Relaxed crystal structures

Nb2CSb2 (R-3m), relaxed in vdW-DF-cx:
{"group": "R-3m", "cell": {"a": 3.239, "c": 31.906}, "sites": [["Nb", "6c", 0, 0, 0.3693], ["C", "3a", 0, 0, 0], ["Sb", "6c", 0, 0, 0.2245]]}

NbSbS2 (P-6m2), relaxed in vdW-DF-cx:
{"group": "P-6m2", "cell": {"a": 3.324, "c": 8.579}, "sites": [["Sb", "1a", 0, 0, 0], ["Nb", "1d", "1/3", "2/3", 0.5], ["S", "2g", 0, 0, 0.3193]]}

NbSb2S2 (P-6m2), relaxed in vdW-DF-cx:
{"group": "P-6m2", "cell": {"a": 3.279, "c": 12.3}, "sites": [["Sb", "2g", 0, 0, 0.1206], ["Nb", "1d", "1/3", "2/3", 0.5], ["S", "2g", 0, 0, 0.3719]]}

Nb2Sb2S4F (R-3m), relaxed in vdW-DF-cx:
{"group": "R-3m", "cell": {"a": 3.31, "c": 56.139}, "sites": [["F", "3a", 0, 0, 0], ["Sb", "6c", 0, 0, 0.0398], ["S", "6c", 0, 0, 0.0872], ["Nb", "6c", 0, 0, 0.4485], ["S", "6c", 0, 0, 0.1428]]}

NbSbHS2 (P-6m2), relaxed in vdW-DF-cx:
{"group": "P-6m2", "cell": {"a": 3.274, "c": 9.943}, "sites": [["Sb", "1a", 0, 0, 0], ["Nb", "1d", "1/3", "2/3", 0.5], ["H", "1f", "2/3", "1/3", 0.5], ["S", "2g", 0, 0, 0.333]]}

NbSbS2 (R-3m), relaxed in LDA:
{"group": "R-3m", "cell": {"a": 3.275, "c": 25.796}, "sites": [["Sb", "3a", 0, 0, 0], ["Nb", "3b", 0, 0, 0.5], ["S", "6c", 0, 0, 0.1058]]}

NbSbS2 (P63/mmc), relaxed in vdW-DF-cx:
{"group": "P6_3/mmc", "cell": {"a": 3.319, "c": 17.171}, "sites": [["Sb", "2a", 0, 0, 0], ["Nb", "2c", "1/3", "2/3", 0.25], ["S", "4e", 0, 0, 0.1596]]}

Nb2Sb3S4Cl (P-6m2), relaxed in vdW-DF-cx:
{"group": "P-6m2", "cell": {"a": 3.328, "c": 22.39}, "sites": [["Cl", "1a", 0, 0, 0], ["Sb", "2g", 0, 0, 0.1172], ["S", "2g", 0, 0, 0.239], ["Nb", "2h", "1/3", "2/3", 0.3081], ["S", "2g", 0, 0, 0.3774], ["Sb", "1b", 0, 0, 0.5]]}

NbSbS2 (P-6m2), relaxed in LDA:
{"group": "P-6m2", "cell": {"a": 3.296, "c": 8.486}, "sites": [["Sb", "1a", 0, 0, 0], ["Nb", "1d", "1/3", "2/3", 0.5], ["S", "2g", 0, 0, 0.3194]]}

NbSbSeS (P3m1), relaxed in LDA:
{"group": "P3m1", "cell": {"a": 3.341, "c": 8.733}, "sites": [["Sb", "1a", 0, 0, 0], ["S", "1a", 0, 0, 0.3026], ["Nb", "1b", "1/3", "2/3", 0.4747], ["Se", "1a", 0, 0, 0.6666]]}

Nb2Sb3S5 (P-6m2), relaxed in vdW-DF-cx:
{"group": "P-6m2", "cell": {"a": 3.32, "c": 22.419}, "sites": [["S", "1a", 0, 0, 0], ["Sb", "2g", 0, 0, 0.1108], ["S", "2g", 0, 0, 0.2396], ["Nb", "2h", "1/3", "2/3", 0.3089], ["S", "2g", 0, 0, 0.3782], ["Sb", "1b", 0, 0, 0.5]]}

Nb2CSb (P63/mmc), relaxed in LDA:
{"group": "P6_3/mmc", "cell": {"a": 3.304, "c": 12.908}, "sites": [["C", "2a", 0, 0, 0], ["Nb", "4f", "1/3", "2/3", 0.0854], ["Sb", "2d", "1/3", "2/3", 0.75]]}

Nb2Sb3S4F (P-6m2), relaxed in vdW-DF-cx:
{"group": "P-6m2", "cell": {"a": 3.315, "c": 21.58}, "sites": [["F", "1a", 0, 0, 0], ["Sb", "2g", 0, 0, 0.1031], ["S", "2g", 0, 0, 0.2289], ["Nb", "2h", "1/3", "2/3", 0.3008], ["S", "2g", 0, 0, 0.3728], ["Sb", "1b", 0, 0, 0.5]]}
